Relaxed structures: I4/mmm Ca4P2O(001) on Fm-3m SrF2(110)

6 cells of Ca4P2O(001) on 5 of SrF2(110), with [2-10] along [1-11]; the film is strained by +1.8% and −4.0% in the plane and +0.8% along its normal. The learned potential PET-MAD placed the film on the substrate, for up to three pairs of terminations. DFT then relaxed up to 6 Å on each side of the interface, with the rest of the substrate held and the rest of the film rigid, and the same atoms of each slab alone.

The interface (72 Ca, 90 F, 18 O, 36 P and 45 Sr atoms), relaxed in r2SCAN+rVV10:
261
Lattice="-8.1655 5.7739 0 -4.0827 -11.5477 0 0 0 53.76" pbc="T T F"
F -10.206 -7.129 7.325
F -6.123 -7.129 7.325
F -10.206 -4.42 7.333
F -6.123 -4.42 7.333
F -2.04 -4.42 7.333
F -10.206 -1.355 7.325
F -6.123 -1.355 7.325
F -2.04 -1.355 7.325
F -6.123 1.354 7.333
F -2.04 1.354 7.333
Sr -8.166 -5.774 7.461
Sr -4.083 -5.774 7.461
Sr -8.166 0 7.461
Sr -4.083 0 7.461
Sr 0 0 7.461
Sr -6.125 -8.661 9.285
Sr -10.208 -2.887 9.285
Sr -6.125 -2.887 9.285
Sr -2.042 -2.887 9.285
Sr -6.125 2.887 9.285
F -4.082 -10.101 9.373
F -8.165 -7.221 9.371
F -4.082 -7.221 9.371
F -8.165 -4.327 9.373
F -4.082 -4.327 9.373
F -8.165 -1.448 9.371
F -4.082 -1.448 9.371
F -8.165 1.447 9.373
F -4.082 1.447 9.373
F -8.165 4.326 9.371
F -6.124 -10.102 11.375
F -6.123 -7.222 11.374
Sr -8.166 -5.774 11.409
Sr -4.083 -5.774 11.409
F -10.207 -4.328 11.375
F -6.124 -4.328 11.375
F -2.041 -4.328 11.375
F -10.206 -1.448 11.374
F -6.123 -1.448 11.374
F -2.041 -1.448 11.374
Sr -8.166 0 11.409
Sr -4.083 0 11.409
Sr -0.001 0 11.409
F -6.124 1.446 11.375
F -6.123 4.326 11.374
F -4.083 -10.104 13.431
Sr -6.124 -8.661 13.431
F -8.165 -7.217 13.431
F -4.083 -7.217 13.431
F -8.165 -4.33 13.431
F -4.083 -4.33 13.431
Sr -10.207 -2.887 13.431
Sr -6.124 -2.887 13.431
Sr -2.041 -2.887 13.431
F -8.165 -1.444 13.431
F -4.083 -1.444 13.431
F -8.165 1.444 13.431
F -4.083 1.444 13.431
Sr -6.124 2.887 13.431
F -8.165 4.33 13.431
F -6.124 -7.217 15.472
Sr -8.165 -5.774 15.472
Sr -4.083 -5.774 15.472
F -10.207 -4.33 15.472
F -6.124 -4.33 15.472
F -2.041 -4.33 15.472
F -10.207 -1.443 15.472
F -6.124 -1.444 15.472
F -2.041 -1.444 15.472
Sr -8.165 0 15.472
Sr -4.083 0 15.472
Sr 0 0 15.472
F -6.124 1.444 15.472
F -2.041 1.443 15.472
F -6.124 4.33 15.472
F -4.083 -10.104 17.513
Sr -6.124 -8.661 17.513
F -8.165 -7.217 17.513
F -4.083 -7.217 17.513
F -8.165 -4.33 17.513
F -4.083 -4.33 17.513
Sr -10.207 -2.887 17.513
Sr -6.124 -2.887 17.513
Sr -2.041 -2.887 17.513
F -8.165 -1.444 17.513
F -4.083 -1.444 17.513
F -8.165 1.444 17.513
F -4.083 1.444 17.513
Sr -6.124 2.887 17.513
F -8.165 4.33 17.513
F -6.093 -7.222 19.525
Sr -8.172 -5.781 19.536
Sr -4.074 -5.766 19.536
F -6.152 -4.326 19.525
F -2.049 -1.442 19.543
F -6.116 1.442 19.545
F -10.214 -4.315 19.6
F -2.034 -4.314 19.572
F -10.195 -1.458 19.601
F -6.136 -1.412 19.555
Sr -8.181 0.022 19.569
Sr -4.082 0 19.55
F -2.028 1.412 19.555
F -6.129 4.313 19.571
Sr -8.148 5.752 19.567
Sr -6.103 -8.718 21.548
F -8.039 -7.272 21.495
F -4.207 -4.278 21.496
Sr -6.142 -2.829 21.549
F -4.088 -7.221 21.575
F -8.156 -4.328 21.574
Sr -2.001 -2.873 21.64
F -4.029 -1.436 21.629
F -8.094 1.413 21.605
F -4.129 1.437 21.631
Sr -6.161 2.873 21.64
F -8.237 4.362 21.599
F -4.019 -10.08 21.662
Sr -10.201 -2.885 21.704
F -8.222 -1.461 21.67
F -10.125 -6.83 23.078
F -2.13 -4.704 23.096
Sr -8.022 -5.854 23.481
Sr -4.229 -5.703 23.482
F -6.126 -7.356 23.583
F -6.126 -4.196 23.58
Sr -4.072 0.001 23.631
F -6.214 -10.013 23.693
Sr -12.024 -5.585 23.688
F -6.011 -1.534 23.691
Sr -8.384 -0.168 23.695
F -9.841 -4.305 23.938
F -10.557 -1.46 23.941
F -1.796 -1.226 23.901
F -6.349 1.23 23.899
Ca -6.456 -8.641 25.536
Ca -5.776 -2.908 25.521
Ca -2.775 -6.966 26.233
Ca -9.443 -4.567 26.229
Ca -1.365 -1.319 26.169
Ca -6.761 1.332 26.169
P -6.083 -5.771 26.496
P -1.892 -4.046 26.521
P -6.186 4.054 26.512
P -4.056 -9.623 26.612
P -8.153 -1.92 26.613
P -4.058 0.006 26.633
Ca -8.148 -6.759 28.45
Ca -4.036 -4.773 28.452
O -3.016 -6.737 28.641
O -9.178 -4.801 28.638
Ca -6.08 -0.981 28.608
O -1.06 -0.989 28.628
O -7.049 0.997 28.634
Ca -2.027 0.991 28.614
Ca -5.101 -7.651 28.735
Ca -11.242 -5.792 28.668
Ca -7.091 -3.886 28.734
Ca -9.112 0.02 28.671
Ca -8.141 2.889 28.745
Ca -3.099 -1.937 28.78
Ca -5.012 1.951 28.776
O -7.098 -8.63 28.924
Ca -10.179 -2.882 28.906
O -5.094 -2.907 28.928
P -4.054 -9.618 30.743
P -6.095 -5.769 30.743
P -2.013 -3.844 30.743
P -8.137 -1.919 30.743
P -4.054 0.005 30.743
P -6.095 3.854 30.743
Ca -7.117 -8.656 31.304
Ca -3.035 -6.732 31.304
Ca -9.159 -4.807 31.304
Ca -5.076 -2.883 31.304
Ca -0.993 -0.958 31.304
Ca -7.117 0.967 31.304
Ca -4.055 -9.618 33.617
Ca -6.097 -5.769 33.617
Ca -2.014 -3.844 33.617
Ca -8.138 -1.92 33.617
Ca -4.055 0.005 33.617
Ca -6.097 3.854 33.617
P -7.117 -8.655 34.18
P -3.035 -6.73 34.18
P -9.159 -4.806 34.18
P -5.076 -2.881 34.18
P -0.993 -0.957 34.18
P -7.117 0.968 34.18
O -4.055 -9.617 36.24
Ca -5.076 -7.693 36.241
Ca -8.138 -6.731 36.242
Ca -11.2 -5.768 36.241
O -6.096 -5.768 36.24
Ca -4.055 -4.806 36.242
Ca -7.117 -3.844 36.241
O -2.013 -3.844 36.24
Ca -10.179 -2.881 36.242
O -8.138 -1.919 36.24
Ca -3.035 -1.919 36.241
Ca -6.096 -0.957 36.242
Ca -9.159 0.006 36.241
O -4.055 0.006 36.24
Ca -2.014 0.968 36.242
Ca -5.076 1.93 36.241
Ca -8.138 2.893 36.242
O -6.096 3.855 36.24
P -7.116 -8.656 38.303
P -3.033 -6.731 38.303
P -9.158 -4.806 38.303
P -5.075 -2.882 38.303
P -0.992 -0.957 38.303
P -7.116 0.967 38.303
Ca -4.055 -9.619 38.864
Ca -6.097 -5.77 38.864
Ca -2.014 -3.845 38.864
Ca -8.138 -1.92 38.864
Ca -4.055 0.004 38.864
Ca -6.097 3.853 38.864
Ca -7.117 -8.656 41.177
Ca -3.035 -6.731 41.177
Ca -9.159 -4.807 41.177
Ca -5.076 -2.882 41.177
Ca -0.993 -0.957 41.177
Ca -7.117 0.967 41.177
P -4.055 -9.617 41.74
P -6.097 -5.768 41.74
P -2.014 -3.843 41.74
P -8.138 -1.919 41.74
P -4.055 0.006 41.74
P -6.097 3.855 41.74
Ca -5.079 -7.696 43.822
Ca -8.142 -6.734 43.802
Ca -11.203 -5.772 43.822
Ca -4.059 -4.809 43.802
Ca -7.12 -3.847 43.822
Ca -10.183 -2.884 43.802
Ca -3.037 -1.923 43.822
Ca -6.1 -0.96 43.802
Ca -9.161 0.002 43.822
Ca -2.018 0.965 43.802
Ca -5.079 1.927 43.822
Ca -8.142 2.889 43.802
O -7.118 -8.657 43.854
O -3.035 -6.733 43.854
O -9.159 -4.808 43.854
O -5.076 -2.883 43.854
O -0.994 -0.959 43.854
O -7.118 0.966 43.854
P -4.057 -9.621 45.892
P -6.098 -5.771 45.892
P -2.016 -3.847 45.892
P -8.14 -1.922 45.892
P -4.057 0.002 45.892
P -6.098 3.852 45.892
Ca -7.118 -8.653 46.346
Ca -3.035 -6.729 46.346
Ca -9.159 -4.804 46.346
Ca -5.077 -2.88 46.346
Ca -0.994 -0.955 46.346
Ca -7.118 0.97 46.346

The strained slab of I4/mmm Ca4P2O(001) alone (72 Ca, 18 O and 36 P atoms), relaxed in r2SCAN+rVV10:
126
Lattice="-8.1655 5.7739 0 -4.0827 -11.5477 0 0 0 33.6" pbc="T T F"
Ca -7.114 -8.652 6.716
Ca -3.028 -6.727 6.716
Ca -9.153 -4.804 6.716
Ca -5.07 -2.878 6.717
Ca -0.994 -0.952 6.716
Ca -7.117 0.971 6.716
P -4.051 -9.614 7.163
P -6.093 -5.766 7.164
P -2.01 -3.842 7.163
P -8.134 -1.916 7.164
P -4.049 0.007 7.163
P -6.091 3.857 7.164
O -7.113 -8.653 9.169
Ca -5.071 -7.691 9.217
Ca -8.134 -6.728 9.242
O -3.03 -6.728 9.17
Ca -11.196 -5.765 9.217
O -9.154 -4.803 9.169
Ca -4.053 -4.804 9.241
Ca -7.113 -3.841 9.218
Ca -10.175 -2.878 9.239
O -5.071 -2.879 9.168
Ca -3.029 -1.918 9.219
Ca -6.093 -0.954 9.24
O -0.989 -0.954 9.168
Ca -9.155 0.009 9.22
O -7.113 0.971 9.168
Ca -2.01 0.97 9.242
Ca -5.071 1.932 9.217
Ca -8.131 2.897 9.239
P -4.05 -9.614 11.305
P -6.091 -5.765 11.305
P -2.009 -3.84 11.305
P -8.133 -1.915 11.305
P -4.05 0.009 11.305
P -6.091 3.858 11.305
Ca -7.113 -8.652 11.867
Ca -3.03 -6.728 11.867
Ca -9.155 -4.803 11.867
Ca -5.072 -2.879 11.867
Ca -0.989 -0.954 11.867
Ca -7.113 0.971 11.867
Ca -4.051 -9.614 14.18
Ca -6.093 -5.765 14.18
Ca -2.01 -3.84 14.18
Ca -8.134 -1.916 14.18
Ca -4.051 0.009 14.18
Ca -6.093 3.858 14.18
P -7.113 -8.651 14.742
P -3.03 -6.726 14.742
P -9.155 -4.802 14.742
P -5.072 -2.877 14.742
P -0.989 -0.952 14.742
P -7.113 0.972 14.742
O -4.051 -9.613 16.802
Ca -5.072 -7.689 16.803
Ca -8.133 -6.727 16.804
Ca -11.196 -5.764 16.803
O -6.092 -5.764 16.802
Ca -4.051 -4.802 16.804
Ca -7.113 -3.84 16.803
O -2.009 -3.84 16.802
Ca -10.175 -2.877 16.804
O -8.133 -1.915 16.802
Ca -3.03 -1.915 16.803
Ca -6.092 -0.953 16.804
Ca -9.155 0.01 16.803
O -4.051 0.01 16.802
Ca -2.009 0.972 16.804
Ca -5.072 1.934 16.803
Ca -8.133 2.897 16.804
O -6.092 3.859 16.802
P -7.112 -8.652 18.866
P -3.029 -6.727 18.866
P -9.153 -4.802 18.866
P -5.071 -2.878 18.866
P -0.988 -0.953 18.866
P -7.112 0.972 18.866
Ca -4.051 -9.615 19.427
Ca -6.092 -5.766 19.427
Ca -2.01 -3.841 19.427
Ca -8.134 -1.916 19.427
Ca -4.051 0.008 19.427
Ca -6.092 3.858 19.427
Ca -7.113 -8.652 21.74
Ca -3.031 -6.727 21.74
Ca -9.155 -4.803 21.74
Ca -5.072 -2.878 21.74
Ca -0.989 -0.953 21.74
Ca -7.113 0.971 21.74
P -4.051 -9.613 22.303
P -6.092 -5.764 22.303
P -2.01 -3.839 22.303
P -8.134 -1.915 22.303
P -4.051 0.01 22.303
P -6.092 3.859 22.303
O -7.114 -8.653 24.416
Ca -5.074 -7.692 24.384
Ca -8.138 -6.73 24.365
O -3.031 -6.729 24.416
Ca -11.198 -5.768 24.384
O -9.155 -4.804 24.416
Ca -4.055 -4.805 24.365
Ca -7.116 -3.843 24.384
Ca -10.179 -2.88 24.365
O -5.072 -2.879 24.416
Ca -3.033 -1.918 24.384
Ca -6.096 -0.956 24.365
O -0.989 -0.955 24.416
Ca -9.157 0.006 24.384
O -7.114 0.97 24.416
Ca -2.013 0.969 24.365
Ca -5.074 1.931 24.384
Ca -8.138 2.893 24.365
P -4.053 -9.617 26.455
P -6.094 -5.767 26.455
P -2.011 -3.843 26.455
P -8.136 -1.918 26.455
P -4.053 0.006 26.455
P -6.094 3.856 26.455
Ca -7.114 -8.649 26.909
Ca -3.031 -6.725 26.909
Ca -9.155 -4.8 26.909
Ca -5.072 -2.876 26.909
Ca -0.99 -0.951 26.909
Ca -7.114 0.974 26.909
